Relaxed surfaces of ZrTi2O6 (P1)

Miller indices refer to the conventional cell with roughly a = 4.7 Å, b = 5.7 Å, c = 15.2 Å, alpha = 90.0°, beta = 89.1°, gamma = 89.9°. A slab's termination, or an adsorbate's site, needn't be the most stable one. Unless it was free, the lattice is the bulk crystal's, which may come from another functional.

A (010) slab (48 O, 16 Ti and 8 Zr atoms), relaxed in r2SCAN with the first 36 atoms held:
72
Lattice="4.7214 0 0 -0.313 14.9983 0 0 0 24.9541" pbc="T T F"
O 1.224 1.48 10.245
O 3.318 13.452 10.303
O 3.103 3.435 10.387
O 1.094 6.643 10.407
O 3.353 8.398 10.374
O 1.074 11.647 10.367
Ti 2.191 10.033 10.714
Ti 2.071 14.982 10.695
Ti 2.173 5.059 10.783
Zr 4.606 2.505 11.371
Ti -0.194 12.549 11.425
Ti 4.535 7.505 11.511
O 1.006 9.109 11.846
O 3.493 10.909 11.777
O 0.827 14.168 11.817
O 3.572 0.783 11.91
O 0.897 4.244 11.89
O 3.395 5.912 11.876
O 3.561 8.371 13.044
O 1.066 1.74 13.088
O 0.773 6.582 13.132
O 0.969 11.769 13.068
O 3.441 13.261 13.097
O 3.483 3.369 13.152
Ti 4.561 4.957 13.526
Zr -0.127 10.082 13.499
Zr 0.032 0.017 13.616
Zr 2.217 7.453 14.233
Ti 2.253 2.558 14.298
Ti 2.197 12.5 14.254
O 1.199 14.078 14.641
O 3.414 1.052 14.741
O 1.015 4.086 14.68
O 3.28 5.744 14.673
O 1.211 9.185 14.71
O 3.183 10.921 14.674
O 3.433 8.596 7.446
O 1.222 1.552 7.524
O 0.873 6.257 7.549
O 1.091 11.611 7.487
O 3.35 13.551 7.548
O 3.404 3.573 7.597
Zr -0.15 10.117 8.091
Ti 4.541 4.922 8.227
Zr 0.072 0.084 8.269
Ti 2.264 2.57 8.648
Zr 2.2 7.462 8.572
Ti 2.216 12.554 8.582
O 1.181 9.151 9.143
O 3.201 10.989 9.141
O 1.176 14.05 9.131
O 3.422 1.105 9.225
O 1.006 3.984 9.219
O 3.272 5.835 9.173
O 1.22 1.43 15.791
O 1.039 11.555 15.847
O 3.314 13.503 15.802
O 3.161 3.474 15.906
O 1.099 6.589 15.94
O 3.365 8.464 15.901
Ti 2.219 5.061 16.449
Ti 2.165 10.02 16.367
Ti 2.053 14.939 16.367
Ti -0.23 12.479 16.75
Zr 4.605 2.482 16.756
Ti -0.143 7.541 16.865
O 1.07 4.027 17.443
O 3.417 6.135 17.415
O 1.024 8.953 17.398
O 3.34 11.117 17.355
O 0.905 13.86 17.364
O 3.43 0.978 17.456

A (010) slab (48 O, 16 Ti and 8 Zr atoms), relaxed in r2SCAN with the first 36 atoms held:
72
Lattice="4.7214 0 0 -0.313 14.9983 0 0 0 25.04" pbc="T T F"
O 1.06 1.745 10.344
O 3.554 8.376 10.299
O 0.962 11.775 10.324
O 3.476 3.374 10.407
O 0.766 6.587 10.388
O 3.434 13.266 10.352
Ti 4.554 4.962 10.782
Zr -0.134 10.088 10.755
Zr 0.025 0.022 10.872
Zr 2.21 7.459 11.488
Ti 2.191 12.505 11.51
Ti 2.246 2.564 11.554
O 1.009 4.091 11.935
O 3.273 5.75 11.929
O 3.177 10.926 11.93
O 1.192 14.084 11.897
O 3.408 1.058 11.996
O 1.205 9.19 11.965
O 1.224 1.48 13.044
O 3.318 13.452 13.102
O 3.103 3.435 13.186
O 1.094 6.643 13.206
O 3.353 8.398 13.173
O 1.074 11.647 13.166
Ti 2.191 10.033 13.513
Ti 2.071 14.982 13.494
Ti 2.173 5.059 13.583
Zr 4.606 2.505 14.171
Ti -0.194 12.549 14.224
Ti 4.535 7.505 14.311
O 1.006 9.109 14.645
O 3.493 10.909 14.577
O 0.827 14.168 14.616
O 3.572 0.783 14.71
O 0.897 4.244 14.69
O 3.395 5.912 14.675
O 1.275 1.322 7.535
O 3.25 3.752 7.582
O 0.963 6.511 7.637
O 3.352 8.607 7.61
O 0.995 11.439 7.62
O 3.305 13.538 7.6
Ti 2.178 10.029 8.135
Ti 2.057 14.945 8.122
Ti 2.16 5.135 8.194
Zr 4.622 2.533 8.559
Ti 4.497 7.544 8.641
Ti -0.227 12.528 8.584
O 3.576 0.849 9.147
O 0.996 9.074 9.112
O 3.443 10.945 9.055
O 0.826 14.104 9.106
O 0.914 4.2 9.157
O 3.372 6.007 9.18
O 0.913 11.686 15.831
O 1.073 1.685 15.886
O 3.515 3.429 15.898
O 0.828 6.546 15.894
O 3.53 8.382 15.867
O 3.417 13.354 15.855
Ti -0.091 4.935 16.436
Zr -0.151 10.048 16.438
Zr 0.005 0.028 16.482
Ti 2.296 2.578 16.904
Zr 2.228 7.382 16.927
Ti 2.146 12.526 16.851
O 3.39 1.231 17.528
O 1.111 3.971 17.455
O 3.49 5.876 17.519
O 3.208 11.165 17.497
O 1.06 13.891 17.498
O 1.073 8.897 17.562

A (011) slab (48 O, 16 Ti and 8 Zr atoms), relaxed in r2SCAN with the first 29 atoms held:
72
Lattice="4.7214 0 0 -0.3065 15.9851 0 0 0 26.2683" pbc="T T F"
Ti 2.179 9.551 11.027
O 3.109 7.89 11.218
O 1.512 3.363 11.517
Ti 2.51 1.748 11.702
O 1.231 6.006 11.763
O 3.401 10.729 11.756
Zr -0.121 15.204 11.832
O 3.567 13.441 11.998
O 0.904 9.17 12.348
Zr -0.109 7.359 12.464
O 3.496 0.413 12.643
Ti 2.391 4.76 12.704
O 0.779 11.793 12.702
O 3.638 3.189 12.867
O 1.218 14.782 13.279
Zr 2.223 12.993 13.432
O 1.393 1.518 13.553
O 3.578 5.931 13.566
Ti -0.154 10.406 13.635
O 3.489 8.787 13.835
O 1.147 4.386 14.039
Ti 0.126 2.731 14.232
O 1.073 7.237 14.34
Ti 2.51 0.124 14.438
O 3.286 11.542 14.438
O 3.366 14.457 14.687
O 1.022 9.989 15.019
O 3.813 1.314 15.132
Ti 2.259 8.424 15.191
O 0.644 9.681 7.56
O 1.567 12.978 7.811
Zr 1.865 11.104 8.323
O 1.151 15.632 8.365
O 3.395 7.09 8.539
O 0.612 2.463 8.633
Ti 4.457 8.552 8.731
O 1.194 5.272 9.113
Ti 2.052 14.201 9.132
Ti 0.304 0.789 9.168
O 3.136 9.747 9.224
O 3.35 12.45 9.472
O 3.498 15.338 9.787
Ti 2.29 6.436 9.909
O 0.998 8.049 9.932
Zr 0.18 3.859 10.103
O 0.99 10.892 10.094
O 3.642 2.078 10.371
O 0.976 13.724 10.563
O 1.238 0.657 10.817
O 3.439 5.159 10.788
Ti 4.426 12.137 10.853
O 3.771 3.941 15.423
O 1.103 12.859 15.438
Zr 0.164 5.716 15.501
O 1.134 15.791 15.809
O 3.602 7.265 16.063
Ti 4.372 13.943 16.149
O 1.283 2.588 16.203
Ti 2.121 11.486 16.297
O 3.143 9.809 16.358
O 1.566 5.242 16.843
Zr 0.056 1.077 16.907
Ti 2.712 3.662 16.868
O 1.342 7.84 16.918
O 3.389 12.618 16.934
Zr -0.032 9.215 17.395
O 4.067 15.198 17.448
O 3.816 5.207 17.68
Ti 2.811 6.692 17.66
O 1.048 10.861 17.659
O 3.504 2.334 17.842
O 3.638 8 18.636

A (01-1) slab (48 O, 16 Ti and 8 Zr atoms), relaxed in r2SCAN with the first 30 atoms held:
72
Lattice="4.7214 0 0 -0.3195 15.9952 0 0 0 26.1617" pbc="T T F"
O 1.198 8.222 10.977
Ti 2.166 3.787 11.063
O 1.087 5.403 11.258
O 3.17 9.863 11.546
Ti 2.184 11.489 11.699
O 0.891 2.638 11.819
O 3.347 7.06 11.836
Zr 4.427 14.07 11.972
O 0.74 15.869 12.074
O 3.388 4.207 12.383
Ti 4.528 5.828 12.593
O 1.186 12.836 12.609
O 3.476 1.38 12.698
Ti 2.184 8.476 12.721
O 1.067 10.11 12.955
O 3.088 14.651 13.386
Ti 2.246 0.222 13.493
O 0.999 7.217 13.463
O 3.312 11.826 13.521
Ti 4.554 2.739 13.6
O 0.766 4.4 13.794
O 3.487 8.928 14.023
O 3.554 6.109 14.331
Ti -0.2 10.589 14.26
O 1.009 1.523 14.38
Ti 2.065 13.125 14.419
O 0.904 14.684 14.515
O 3.273 3.08 14.949
Zr 2.21 4.836 15.128
O 0.821 11.973 15.19
O 3.511 3.392 7.599
O 3.489 0.536 8.186
O 3.21 13.682 8.328
Ti 2.586 2.037 8.47
O 0.874 5.92 8.451
O 4.036 10.884 8.646
Ti 4.58 4.457 8.696
O 3.463 8.043 9.135
O 1.33 0.574 9.227
Ti 4.343 12.554 9.197
Ti 2.274 15.041 9.192
O 1.077 3.206 9.285
O 3.251 5.025 9.843
O 0.877 13.903 9.844
Zr 2.14 6.774 9.864
Zr 4.451 9.467 10.083
O 3.275 2.413 10.157
O 1.068 11.174 10.368
O 3.307 15.383 10.65
Zr 0.082 1.151 10.663
O 3.453 12.623 10.856
Zr 4.435 7.615 15.38
O 3.179 0.431 15.459
O 0.93 9.291 15.531
O 3.165 13.451 15.808
O 1.046 6.258 16.144
Zr -0.248 15.313 16.058
O 3.408 10.623 16.211
Ti 2.291 1.858 16.383
O 1.105 3.486 16.41
O 3.185 7.93 16.868
O 3.254 5.24 17.012
Ti 2 9.539 16.985
Zr -0.134 12.154 16.999
O 1.057 0.767 17.06
O 0.231 13.999 17.5
Ti 4.52 4.038 17.564
O 3.432 2.552 17.702
Ti 1.829 6.549 17.791
O 1.23 10.967 17.854
O 1.173 8.152 18.168
O 0.842 5.197 18.62

A (11-3) slab (96 O, 32 Ti and 16 Zr atoms), relaxed in r2SCAN with the first 58 atoms held:
144
Lattice="7.2778 0 0 -2.09 18.6221 0 0 0 26.3076" pbc="T T F"
O 2.465 1.628 11.111
O -0.559 7.876 11.073
Ti 1.063 12.402 11.423
O 1.888 16.703 11.395
Ti 0.452 6.163 11.506
Ti 4.74 12.322 11.482
Ti 1.48 18.605 11.457
Zr 0.042 0.013 11.559
O 0.911 4.226 11.595
Zr 4.076 6.145 11.568
O 5.151 10.414 11.561
O 2.766 11.629 11.702
O 5.884 5.282 11.813
Zr 3.118 9.603 11.832
Zr 3.613 15.704 11.77
Ti 2.537 3.332 11.904
Ti 6.202 3.404 11.923
Ti -0.457 9.565 11.863
Ti 0.09 15.72 11.886
O -0.325 17.628 11.938
O 1.181 14.077 12.231
O -0.135 1.83 12.447
O 4.514 2.908 12.532
O 4.132 7.936 12.49
O -1.581 15.183 12.522
O 1.341 9.014 12.579
O 0.157 11.363 12.752
O 4.156 17.512 12.938
O 3.036 5.115 13.014
O 3.726 0.34 13.293
O 4.78 12.605 13.307
O 0.418 6.454 13.379
O 2.173 2.639 13.695
O -0.976 8.939 13.72
O 3.351 14.959 13.692
O 0.778 16.03 13.781
O 6.684 3.76 14.008
O 3.66 10.008 13.97
O 0.919 0.213 14.292
Ti 5.282 14.534 14.319
Ti 0.512 2.114 14.354
Ti 4.671 8.295 14.402
Ti 1.681 14.453 14.379
Zr 4.261 2.145 14.456
O 5.13 6.358 14.492
Zr 1.017 8.277 14.464
O 2.092 12.546 14.458
O -0.292 13.761 14.599
O 2.826 7.414 14.709
Zr 0.06 11.734 14.729
Zr 0.554 17.835 14.666
O 5.984 1.137 14.835
Ti -0.522 5.464 14.801
Ti 3.143 5.536 14.82
Ti 3.762 11.696 14.76
Ti 4.309 17.852 14.783
O 5.4 16.209 15.128
O 4.084 3.961 15.344
O 0.432 14.735 7.546
O 3.555 8.311 7.595
O 6.398 2.123 7.656
O 2.12 10.555 7.822
O -0.346 11.731 7.873
O 5.046 4.51 7.956
O -1.125 16.923 7.983
O 2.502 5.632 8.139
O 3.478 18.009 8.156
Ti 3.733 10.034 8.411
O 4.903 14.461 8.415
O 1.606 3.103 8.543
O 0.851 8.199 8.504
O 5.821 9.442 8.523
Zr -0.385 3.88 8.584
Ti 3.435 4.081 8.643
Ti 0.403 10.247 8.553
Zr 0.821 16.353 8.615
Ti 4.552 16.51 8.595
O 3.86 2.054 8.679
Zr -0.53 13.507 8.721
Ti 5.606 1.09 8.848
Ti 2.59 7.336 8.777
O 2.717 15.477 8.845
Zr 6.208 7.534 9.083
O 4.106 11.929 9.118
Ti 3.281 13.602 9.12
Ti 2.094 1.374 9.261
O 0.808 18.337 9.438
O -0.132 5.754 9.481
O 1.486 13.029 9.639
O 0.328 0.781 9.65
O 4.397 6.847 9.687
O 3.124 9.193 9.89
O 6.116 2.985 10.141
O -0.063 15.345 10.082
O 0.495 10.454 10.407
O 4.708 16.794 10.431
O 3.451 4.286 10.501
O 5.197 0.475 10.828
O -0.93 12.811 10.773
O 2.042 6.751 10.852
O 3.797 13.895 10.874
O 1.494 5.069 15.449
O 1.119 10.085 15.355
O 2.68 17.341 15.434
O 5.58 11.191 15.515
O 4.39 13.546 15.662
O 3.167 1.053 15.803
O -0.012 7.267 15.893
O 0.684 2.517 16.149
O 4.756 8.676 16.213
O 1.81 14.735 16.184
O 6.368 4.788 16.581
O 3.271 11.152 16.623
O 0.264 17.076 16.562
O 4.998 18.154 16.769
O 0.615 12.132 16.89
O 3.703 5.87 17.029
Ti -1.473 16.466 16.983
Ti 4.6 4.219 17.108
Ti 1.592 10.365 17.119
O 5.144 2.353 17.395
O 2.048 8.568 17.383
Ti 2.188 16.765 17.411
Zr 1.137 4.393 17.507
Zr 5.297 10.572 17.534
Ti 3.303 1.345 17.64
Zr 7.077 1.512 17.607
Ti 0.96 13.974 17.649
O -1.001 14.734 17.581
Ti 0.174 7.637 17.699
Ti 4.09 7.8 17.683
Zr 4.234 13.801 17.657
O 3.982 15.901 17.665
O 2.956 3.383 17.812
O -0.133 9.661 17.869
O 2.238 18.448 18.115
O 1.704 0.934 18.27
O 5.737 7.242 18.26
O 1.027 6.201 18.366
O 5.223 12.295 18.44
O 2.431 13.358 18.463
O 1.319 15.68 18.505
O 0.163 3.162 18.662
O 4.211 9.32 18.66

A (110) slab (72 O, 24 Ti and 12 Zr atoms), relaxed in r2SCAN with the first 44 atoms held:
108
Lattice="7.2778 0 0 -0.1917 15.0004 0 0 0 25.0544" pbc="T T F"
O 1.341 6.719 10.342
O 5.151 8.449 10.323
O 1.455 1.828 10.362
O 5.13 3.445 10.361
O 2.766 9.358 11.141
O 6.41 10.86 11.096
O 6.392 0.935 11.153
O 2.826 4.18 11.151
O 6.302 5.996 11.227
O 2.734 14.051 11.213
Ti 4.731 0.126 11.387
Ti 4.671 5.076 11.411
Ti 4.74 10.05 11.364
Ti 1.063 10.15 11.362
Zr 1.202 0.092 11.488
Zr 1.017 5.025 11.451
O 0.157 8.533 11.843
O 3.836 11.682 11.789
O -0.022 3.348 12.033
O -0.063 13.378 11.961
O 3.625 1.668 12.058
O 3.66 6.723 12.051
O 4.78 9.224 13.016
O 1.181 11.047 12.99
O 4.637 4.228 13.106
O 4.695 14.354 13.091
O 1.073 5.951 13.24
O 1.025 1.058 13.264
Zr 3.613 12.64 13.557
Ti 0.085 2.645 13.749
Ti 3.697 2.597 13.692
Ti 3.762 7.641 13.673
Zr 0.06 7.69 13.67
Ti 0.09 12.586 13.661
O 1.888 13.672 13.831
O 5.56 6.778 13.938
O 2.092 8.509 13.919
O 5.696 11.78 13.869
O 5.674 1.888 13.958
O 2.071 3.505 13.957
O 3.333 0.995 14.749
O 7.045 4.24 14.747
O 6.985 9.417 14.738
O 3.351 10.919 14.692
O 1.871 0.428 7.185
O 5.662 4.732 7.196
O 5.608 9.808 7.189
O 1.987 10.259 7.194
O 5.546 14.828 7.243
O 1.774 5.288 7.264
Zr 3.72 4.891 7.835
Ti 3.825 9.922 7.778
Ti 0.183 10.165 7.759
Zr 3.778 0.03 7.858
Ti 0.15 0.308 7.893
Ti 0.034 5.187 7.936
O 3.409 8.25 8.224
O 7.045 11.822 8.178
O 3.231 3.12 8.433
O 6.789 6.839 8.448
O 3.088 13.258 8.392
O 6.847 1.914 8.465
O 0.436 9.254 9.382
O 4.1 10.889 9.365
O 0.313 4.259 9.527
O 4.038 5.813 9.549
O 0.344 14.384 9.46
O 4.031 0.912 9.629
Zr 6.73 12.584 9.989
Zr 3.149 7.62 10.089
Ti 6.85 7.654 10.069
Ti 3.191 12.499 10.053
Ti 3.169 2.566 10.185
Ti 6.766 2.58 10.151
O 1.487 11.725 10.319
O 4.98 13.559 10.281
O 3.259 6.039 14.762
O 6.916 14.157 14.755
Ti 1.654 10.144 14.899
Ti 5.244 10.146 14.894
Ti 1.641 0.198 14.989
Ti 1.61 5.175 14.994
Zr 5.371 0.153 15.056
Zr 5.212 5.086 15.077
O 0.824 11.826 15.433
O 4.415 8.484 15.48
O 4.296 13.33 15.585
O 0.703 1.789 15.666
O 4.327 3.329 15.687
O 0.748 6.865 15.659
O 1.602 9.558 16.601
O 5.183 10.724 16.622
O 1.528 4.436 16.662
O 1.534 14.446 16.66
O 5.041 0.844 16.907
O 5.125 5.931 16.874
Ti 4.661 12.394 17.146
Ti 1.008 2.811 17.207
Ti 1.086 7.896 17.183
Zr 1.044 12.682 17.209
Ti 4.611 2.496 17.312
Zr 4.707 7.73 17.309
O 6.476 2.941 17.781
O 6.347 12.85 17.799
O 2.766 2.424 17.866
O 2.75 7.546 17.928
O 6.678 8.076 17.9
O 2.962 12.287 17.876

A (1-10) slab (72 O, 24 Ti and 12 Zr atoms), relaxed in r2SCAN with the first 43 atoms held:
108
Lattice="7.2862 0 0 0.2142 15.0001 0 0 0 25.3281" pbc="T T F"
O 1.134 9.136 10.387
O 1.279 14.265 10.418
O 4.935 5.862 10.531
O 4.871 0.97 10.644
O 1.119 4.142 10.605
O 7.1 11.624 11.092
O 3.452 8.476 11.18
O 7.249 6.666 11.37
O 3.612 13.321 11.355
O 7.168 1.612 11.469
O 3.526 3.292 11.453
Ti 1.595 7.56 11.516
Ti 5.302 12.504 11.486
Ti 1.521 2.517 11.647
Ti 5.226 2.563 11.63
Zr 5.226 7.61 11.578
Zr 1.539 12.561 11.582
O 2.589 10.829 12.043
O 6.186 4.149 12.082
O 6.252 9.326 12.074
O 6.394 14.018 12.058
O 2.481 0.906 12.195
O 2.622 5.966 12.232
O 1.586 8.448 13.193
O 5.228 11.72 13.178
O 5.151 1.829 13.339
O 1.539 3.445 13.283
O 1.551 13.615 13.316
O 5.192 6.721 13.387
Ti 2.574 10.04 13.745
Zr 6.194 0.081 13.79
Ti 6.211 10.141 13.78
Ti 2.434 0.118 13.883
Zr 6.208 5.017 13.905
Ti 2.529 5.068 13.883
O 0.566 11.013 13.913
O 4.198 9.191 13.979
O 4.342 14.32 14.01
O 0.712 5.917 14.123
O 0.648 1.024 14.236
O 4.183 4.196 14.197
O 2.877 11.679 14.684
O 6.515 8.531 14.772
O 0.588 7.773 7.331
O 4.269 12.222 7.297
O 0.821 12.776 7.3
O 4.477 7.208 7.397
O 0.629 2.747 7.473
O 4.323 2.264 7.552
Ti 2.458 2.674 8.037
Zr 2.54 7.661 7.976
Zr 6.189 12.415 7.955
Ti 2.567 12.672 7.966
Ti 6.136 2.4 8.11
Ti 6.218 7.332 8.058
O 2.855 4.346 8.427
O 3.064 14.338 8.389
O 3.069 9.425 8.505
O 6.714 10.645 8.487
O 6.592 0.746 8.633
O 6.757 5.701 8.635
O 5.914 8.309 9.617
O 2.268 11.789 9.598
O 5.84 13.474 9.639
O 2.208 1.868 9.684
O 5.881 3.334 9.689
O 2.215 6.74 9.708
Zr 3.088 0.048 10.215
Ti 6.787 9.969 10.173
Ti 3.129 10.124 10.201
Ti 6.631 0.031 10.306
Zr 3.112 4.977 10.318
Ti 6.745 4.994 10.306
O 4.789 10.92 10.409
O 3.013 6.737 14.91
O 6.701 13.362 14.914
O 2.94 1.703 14.96
O 6.619 3.332 15.021
Ti 1.116 12.587 15.036
Ti 4.666 7.569 15.087
Zr 4.639 12.613 15.147
Ti 4.608 2.513 15.194
Ti 1.053 2.647 15.188
Zr 1.014 7.637 15.182
O 1.912 4.306 15.727
O 1.903 9.43 15.691
O 5.517 10.819 15.672
O 2.133 14.172 15.718
O 5.445 0.837 15.784
O 5.551 5.94 15.829
O 4.672 3.272 16.829
O 4.77 8.333 16.772
O 1.181 11.944 16.758
O 1.112 2.063 16.923
O 1.162 6.899 17.024
O 4.92 13.311 16.983
Ti 5.245 9.954 17.277
Ti 1.612 10.299 17.286
Zr 1.575 0.236 17.398
Ti 5.203 4.92 17.381
Ti 5.402 14.967 17.421
Zr 1.589 5.115 17.524
O 7.121 9.87 17.825
O 3.468 10.408 17.84
O 3.477 0.414 18.086
O 6.897 4.781 18.098
O 3.548 5.313 18.131
O 7.168 14.886 18.057
